Relaxed structures from a DFT study of TaNI3 adsorbed on N-terminated ε-TaN(10-11)

They can include metastable forms and reference structures, such as a clean host or a free molecule. Learned potentials proposed many of the starting structures, and made any amorphous part.

A slab (I3N49Ta49), relaxed in rev-vdW-DF2 with the first 56 atoms held:
101
Lattice="10.7408 0 0 0 10.4199 0 0 0 27.5" pbc="T T F"
N 3.712 1.023 6
N 9.083 3.628 6
N 3.712 6.233 6
N 9.083 8.838 6
Ta 5.541 0 6.553
Ta 0.17 2.605 6.553
Ta 5.541 5.21 6.553
Ta 0.17 7.815 6.553
Ta 2.224 0 6.961
N 7.594 0.559 6.961
Ta 7.594 2.605 6.961
N 2.224 3.164 6.961
Ta 2.224 5.21 6.961
N 7.594 5.769 6.961
Ta 7.594 7.815 6.961
N 2.224 8.374 6.961
Ta 9.648 0 7.369
Ta 4.277 2.605 7.369
Ta 9.648 5.21 7.369
Ta 4.277 7.815 7.369
N 0.735 1.023 7.922
N 6.106 3.628 7.922
N 0.735 6.233 7.922
N 6.106 8.838 7.922
N 5.292 1.023 8.447
N 10.662 3.628 8.447
N 5.292 6.233 8.447
N 10.662 8.838 8.447
Ta 7.12 0 9
Ta 1.75 2.605 9
Ta 7.12 5.21 9
Ta 1.75 7.815 9
Ta 3.803 0 9.408
N 9.174 0.559 9.408
Ta 9.174 2.605 9.408
N 3.803 3.164 9.408
Ta 3.803 5.21 9.408
N 9.174 5.769 9.408
Ta 9.174 7.815 9.408
N 3.803 8.374 9.408
Ta 0.486 0 9.816
Ta 5.857 2.605 9.816
Ta 0.486 5.21 9.816
Ta 5.857 7.815 9.816
N 2.315 1.023 10.369
N 7.685 3.628 10.369
N 2.315 6.233 10.369
N 7.685 8.838 10.369
N 6.872 1.023 10.894
N 1.501 3.628 10.894
N 6.872 6.233 10.894
N 1.501 8.838 10.894
Ta 8.7 0 11.447
Ta 3.33 2.605 11.447
Ta 8.7 5.21 11.447
Ta 3.33 7.815 11.447
Ta 0.025 2.583 11.846
N 0.007 5.763 11.848
N 0.018 0.544 11.86
N 5.379 3.165 11.856
Ta 5.388 5.208 11.876
Ta 0.01 7.811 11.851
N 5.385 8.373 11.851
Ta 5.389 10.413 11.853
Ta 2.071 0.002 12.27
Ta 7.436 2.608 12.263
Ta 2.068 5.209 12.262
Ta 7.429 7.811 12.274
N 3.899 1.018 12.792
N 9.28 3.614 12.781
N 3.901 6.249 12.824
N 9.263 8.85 12.788
N 8.423 1.01 13.31
N 3.029 3.588 13.344
N 3.029 8.81 13.346
N 8.42 6.189 13.384
Ta 4.969 2.599 13.926
Ta 10.333 5.177 13.901
Ta 4.948 7.84 13.909
Ta 10.347 10.409 13.933
N 1.571 5.789 14.244
Ta 6.893 0.026 14.262
N 1.632 0.572 14.326
Ta 1.512 2.582 14.271
N 7.016 3.172 14.321
Ta 6.88 5.17 14.326
Ta 1.492 7.781 14.26
N 6.96 8.433 14.292
Ta 9.105 2.604 14.583
Ta 9.056 7.872 14.634
Ta 3.682 0.02 14.664
Ta 3.664 5.205 14.651
N 5.398 0.987 15.132
N 0.01 3.563 15.14
N 0.01 8.749 15.162
N 5.402 6.22 15.34
N 4.183 8.804 15.8
I 8.661 5.957 16.697
Ta 4.355 7.171 16.697
I 2.655 5.074 17.379
I 5.692 7.437 19.016

A slab (I3N49Ta49), relaxed in rev-vdW-DF2 with the first 56 atoms held:
101
Lattice="10.7408 0 0 0 10.4199 0 0 0 27.5" pbc="T T F"
N 3.712 1.023 6
N 9.083 3.628 6
N 3.712 6.233 6
N 9.083 8.838 6
Ta 5.541 0 6.553
Ta 0.17 2.605 6.553
Ta 5.541 5.21 6.553
Ta 0.17 7.815 6.553
Ta 2.224 0 6.961
N 7.594 0.559 6.961
Ta 7.594 2.605 6.961
N 2.224 3.164 6.961
Ta 2.224 5.21 6.961
N 7.594 5.769 6.961
Ta 7.594 7.815 6.961
N 2.224 8.374 6.961
Ta 9.648 0 7.369
Ta 4.277 2.605 7.369
Ta 9.648 5.21 7.369
Ta 4.277 7.815 7.369
N 0.735 1.023 7.922
N 6.106 3.628 7.922
N 0.735 6.233 7.922
N 6.106 8.838 7.922
N 5.292 1.023 8.447
N 10.662 3.628 8.447
N 5.292 6.233 8.447
N 10.662 8.838 8.447
Ta 7.12 0 9
Ta 1.75 2.605 9
Ta 7.12 5.21 9
Ta 1.75 7.815 9
Ta 3.803 0 9.408
N 9.174 0.559 9.408
Ta 9.174 2.605 9.408
N 3.803 3.164 9.408
Ta 3.803 5.21 9.408
N 9.174 5.769 9.408
Ta 9.174 7.815 9.408
N 3.803 8.374 9.408
Ta 0.486 0 9.816
Ta 5.857 2.605 9.816
Ta 0.486 5.21 9.816
Ta 5.857 7.815 9.816
N 2.315 1.023 10.369
N 7.685 3.628 10.369
N 2.315 6.233 10.369
N 7.685 8.838 10.369
N 6.872 1.023 10.894
N 1.501 3.628 10.894
N 6.872 6.233 10.894
N 1.501 8.838 10.894
Ta 8.7 0 11.447
Ta 3.33 2.605 11.447
Ta 8.7 5.21 11.447
Ta 3.33 7.815 11.447
Ta 0.027 2.585 11.846
N 5.386 3.156 11.85
N 0.004 5.76 11.845
N 5.382 8.379 11.841
Ta 5.39 0.002 11.862
N 0.017 0.542 11.855
Ta 5.398 5.197 11.857
Ta 0.011 7.807 11.86
Ta 2.078 0.012 12.274
Ta 7.442 2.602 12.267
Ta 2.059 5.206 12.267
Ta 7.43 7.804 12.289
N 3.896 1.033 12.802
N 9.284 3.619 12.781
N 3.89 6.226 12.785
N 9.257 8.839 12.81
N 8.427 0.99 13.346
N 3.056 3.616 13.338
N 8.441 6.195 13.406
N 3.023 8.816 13.352
Ta 10.374 0 13.915
Ta 4.987 2.63 13.923
Ta 10.364 5.189 13.901
Ta 4.894 7.819 13.864
Ta 1.475 7.781 14.247
Ta 6.873 0.03 14.309
N 1.651 0.596 14.325
Ta 1.507 2.599 14.263
N 7.032 3.165 14.324
Ta 6.888 5.162 14.291
N 1.633 5.764 14.338
N 6.939 8.382 14.333
Ta 9.113 2.612 14.582
Ta 3.729 5.233 14.591
Ta 3.733 0.014 14.661
Ta 9.048 7.851 14.695
N 5.376 1.058 15.137
N 0.026 8.78 15.145
N 0.017 3.572 15.151
N 5.396 6.212 15.277
N 4.58 8.892 15.724
Ta 6.063 7.834 16.309
I 8.557 5.821 16.81
I 8.035 9.798 17.049
I 5.139 7.184 18.784

A slab (I3N49Ta49), relaxed in rev-vdW-DF2 with the first 56 atoms held:
101
Lattice="10.7408 0 0 0 10.4199 0 0 0 27.5" pbc="T T F"
N 3.712 1.023 6
N 9.083 3.628 6
N 3.712 6.233 6
N 9.083 8.838 6
Ta 5.541 0 6.553
Ta 0.17 2.605 6.553
Ta 5.541 5.21 6.553
Ta 0.17 7.815 6.553
Ta 2.224 0 6.961
N 7.594 0.559 6.961
Ta 7.594 2.605 6.961
N 2.224 3.164 6.961
Ta 2.224 5.21 6.961
N 7.594 5.769 6.961
Ta 7.594 7.815 6.961
N 2.224 8.374 6.961
Ta 9.648 0 7.369
Ta 4.277 2.605 7.369
Ta 9.648 5.21 7.369
Ta 4.277 7.815 7.369
N 0.735 1.023 7.922
N 6.106 3.628 7.922
N 0.735 6.233 7.922
N 6.106 8.838 7.922
N 5.292 1.023 8.447
N 10.662 3.628 8.447
N 5.292 6.233 8.447
N 10.662 8.838 8.447
Ta 7.12 0 9
Ta 1.75 2.605 9
Ta 7.12 5.21 9
Ta 1.75 7.815 9
Ta 3.803 0 9.408
N 9.174 0.559 9.408
Ta 9.174 2.605 9.408
N 3.803 3.164 9.408
Ta 3.803 5.21 9.408
N 9.174 5.769 9.408
Ta 9.174 7.815 9.408
N 3.803 8.374 9.408
Ta 0.486 0 9.816
Ta 5.857 2.605 9.816
Ta 0.486 5.21 9.816
Ta 5.857 7.815 9.816
N 2.315 1.023 10.369
N 7.685 3.628 10.369
N 2.315 6.233 10.369
N 7.685 8.838 10.369
N 6.872 1.023 10.894
N 1.501 3.628 10.894
N 6.872 6.233 10.894
N 1.501 8.838 10.894
Ta 8.7 0 11.447
Ta 3.33 2.605 11.447
Ta 8.7 5.21 11.447
Ta 3.33 7.815 11.447
N 0.012 0.564 11.841
Ta 5.398 5.19 11.846
N 0.016 5.761 11.85
N 5.374 8.365 11.845
Ta 0.02 2.607 11.863
N 5.387 3.147 11.855
Ta 0.027 7.802 11.856
Ta 5.381 10.412 11.86
Ta 7.449 2.617 12.274
Ta 2.072 5.207 12.267
Ta 7.429 7.811 12.267
Ta 2.059 10.409 12.289
N 3.886 1.024 12.81
N 9.267 3.637 12.802
N 3.913 6.224 12.781
N 9.261 8.831 12.785
N 3.056 3.595 13.345
N 8.426 6.222 13.338
N 8.393 1.001 13.352
N 3.07 8.8 13.406
Ta 10.265 0.004 13.865
Ta 5.003 2.606 13.915
Ta 10.357 5.235 13.923
Ta 4.994 7.794 13.901
Ta 6.846 10.386 14.247
N 1.57 0.567 14.335
Ta 1.504 2.636 14.311
N 7.02 3.2 14.325
Ta 6.878 5.203 14.263
N 1.661 5.77 14.323
Ta 1.517 7.767 14.291
N 7.003 8.37 14.338
Ta 3.742 5.217 14.582
Ta 9.1 7.838 14.592
Ta 3.679 0.036 14.695
Ta 9.104 2.619 14.662
N 5.395 0.965 15.146
N 0.006 3.663 15.136
N 5.388 6.176 15.15
N 0.025 8.817 15.276
N 9.948 1.076 15.726
Ta 0.691 0.02 16.311
I 3.185 8.426 16.809
I 2.656 1.985 17.055
I 10.505 9.774 18.78
